Relaxed structures: F-43m GaN(110) on P-4m2 CdZnTe2(100) [zincblende (110)]

2 cells of GaN(110) on 1 of CdZnTe2(100), with [001] along [010]; the film is strained by +0.3% and −1.5% in the plane and +0.7% along its normal. The learned potential PET-MAD placed the film on the substrate, for up to three pairs of terminations. DFT then relaxed up to 6 Å on each side of the interface, with the rest of the substrate held and the rest of the film rigid, and the same atoms of each slab alone.

The interface (5 Cd, 24 Ga, 24 N, 10 Te and 5 Zn atoms), relaxed in r2SCAN+rVV10:
68
Lattice="4.4305 0 0 0 6.3806 0 0 0 53.76" pbc="T T F"
Te 2.211 4.465 7.014
Cd 4.427 5.92 7.734
Zn 2.213 3.23 9.32
Te 4.428 1.747 9.38
Cd 0 0 11.584
Te 2.215 4.653 11.584
Te 0 1.727 13.799
Zn 2.215 3.19 13.799
Cd 0 0 16.014
Te 2.215 4.653 16.014
Te 0 1.727 18.229
Zn 2.215 3.19 18.229
Cd 0 0 20.445
Te 2.215 4.653 20.445
Te 0.003 1.755 22.619
Zn 2.217 3.206 22.682
Cd 0.019 6.293 24.704
Te 2.234 4.661 24.906
Te 4.416 1.774 26.789
Zn 2.28 3.173 27.134
N 1.931 3.265 29.124
N 1.997 0.054 29.196
Ga 0.923 1.588 29.202
Ga 1.056 4.89 29.419
Ga 3.085 0.073 30.749
Ga 3.093 3.237 30.709
N 4.185 1.66 30.758
N 4.169 4.839 30.786
N 1.979 3.251 32.334
N 1.976 0.062 32.375
Ga 0.869 1.656 32.356
Ga 0.873 4.847 32.389
Ga 3.077 3.248 33.943
Ga 3.082 0.065 33.956
N 4.19 1.659 33.953
N 4.183 4.844 33.962
N 1.974 0.061 35.549
Ga 0.867 1.656 35.549
N 1.974 3.251 35.549
Ga 0.867 4.847 35.549
Ga 3.082 0.061 37.149
N 4.19 1.656 37.149
Ga 3.082 3.251 37.149
N 4.19 4.847 37.149
N 1.974 0.061 38.75
Ga 0.867 1.656 38.75
N 1.974 3.251 38.75
Ga 0.867 4.847 38.75
Ga 3.082 0.061 40.35
N 4.19 1.656 40.35
Ga 3.082 3.251 40.35
N 4.19 4.847 40.35
N 1.974 0.061 41.951
Ga 0.867 1.656 41.951
N 1.974 3.251 41.951
Ga 0.867 4.847 41.951
Ga 3.09 0.061 43.526
Ga 3.09 3.252 43.526
N 4.199 1.656 43.552
N 4.199 4.846 43.552
N 1.967 0.061 45.145
N 1.967 3.251 45.145
Ga 0.88 1.656 45.184
Ga 0.88 4.847 45.184
Ga 3.297 0.06 46.532
Ga 3.297 3.25 46.532
N 4.183 1.655 46.759
N 4.183 4.845 46.759

The strained slab of F-43m GaN(110) alone (24 Ga and 24 N atoms), relaxed in r2SCAN+rVV10:
48
Lattice="4.4305 0 0 0 6.3806 0 0 0 30.72" pbc="T T F"
N 1.966 0.061 6.549
N 1.966 3.251 6.549
Ga 1.075 1.656 6.772
Ga 1.075 4.846 6.772
Ga 3.088 0.061 8.128
Ga 3.088 3.251 8.128
N 4.174 1.656 8.165
N 4.174 4.846 8.165
N 1.975 0.061 9.764
Ga 0.867 1.656 9.782
N 1.975 3.251 9.764
Ga 0.867 4.847 9.782
Ga 3.075 0.061 11.358
N 4.183 1.656 11.365
Ga 3.075 3.251 11.358
N 4.183 4.847 11.364
N 1.97 0.061 12.957
Ga 0.863 1.656 12.957
N 1.97 3.252 12.957
Ga 0.863 4.847 12.957
Ga 3.078 0.061 14.557
N 4.186 1.656 14.557
Ga 3.078 3.252 14.557
N 4.186 4.847 14.557
N 1.97 0.061 16.157
Ga 0.863 1.656 16.157
N 1.97 3.252 16.157
Ga 0.863 4.847 16.157
Ga 3.078 0.061 17.758
N 4.186 1.656 17.758
Ga 3.078 3.252 17.758
N 4.186 4.847 17.758
N 1.97 0.061 19.358
Ga 0.863 1.656 19.358
N 1.97 3.252 19.358
Ga 0.863 4.847 19.358
Ga 3.086 0.061 20.934
Ga 3.086 3.252 20.934
N 4.195 1.656 20.959
N 4.195 4.847 20.959
N 1.963 0.061 22.552
Ga 0.876 1.656 22.592
N 1.963 3.251 22.552
Ga 0.876 4.847 22.592
Ga 3.293 0.06 23.94
Ga 3.293 3.25 23.94
N 4.179 1.655 24.166
N 4.179 4.845 24.166

The interface (5 Cd, 24 Ga, 24 N, 10 Te and 5 Zn atoms), relaxed in r2SCAN+rVV10:
68
Lattice="4.4305 0 0 0 6.3806 0 0 0 53.76" pbc="T T F"
Te 4.429 1.645 6.878
Zn 2.212 2.778 7.667
Cd 0.002 0.088 9.222
Te 2.215 4.718 9.391
Te 0 1.727 11.546
Zn 2.215 3.19 11.546
Cd 0 0 13.762
Te 2.215 4.653 13.762
Te 0 1.727 15.977
Zn 2.215 3.19 15.977
Cd 0 0 18.192
Te 2.215 4.653 18.192
Te 0 1.727 20.407
Zn 2.215 3.19 20.407
Te 2.209 4.702 22.568
Cd 4.423 0.041 22.667
Zn 2.21 3.188 24.712
Te 4.424 1.784 24.876
Te 2.193 4.8 26.781
Cd 0.048 0.096 27.089
N 4.078 3.097 29.314
Ga 3.031 4.65 29.298
N 4.009 6.323 29.294
Ga 3.128 1.56 29.578
N 1.809 1.514 30.933
Ga 0.733 3.131 30.875
N 1.843 4.71 30.862
Ga 0.743 6.286 30.858
Ga 2.953 1.518 32.529
N 4.054 3.115 32.504
Ga 2.946 4.707 32.478
N 4.057 6.3 32.479
N 1.83 1.516 34.098
Ga 0.729 3.118 34.088
N 1.841 4.71 34.081
Ga 0.726 6.297 34.081
Ga 2.945 1.518 35.683
N 4.052 3.113 35.683
Ga 2.945 4.708 35.683
N 4.052 6.303 35.683
N 1.837 1.518 37.283
Ga 0.729 3.113 37.283
N 1.837 4.708 37.283
Ga 0.729 6.303 37.283
Ga 2.945 1.518 38.883
N 4.052 3.113 38.883
Ga 2.945 4.708 38.883
N 4.052 6.303 38.883
N 1.837 1.518 40.484
Ga 0.729 3.113 40.484
N 1.837 4.708 40.484
Ga 0.729 6.303 40.484
Ga 2.945 1.518 42.084
N 4.052 3.113 42.084
Ga 2.945 4.708 42.084
N 4.052 6.303 42.084
N 1.846 1.517 43.685
Ga 0.738 3.113 43.66
N 1.846 4.708 43.685
Ga 0.738 6.303 43.66
Ga 2.958 1.517 45.318
N 4.045 3.112 45.278
Ga 2.958 4.708 45.318
N 4.045 6.303 45.278
Ga 0.945 3.111 46.666
Ga 0.945 6.302 46.666
N 1.831 1.516 46.892
N 1.831 4.707 46.892
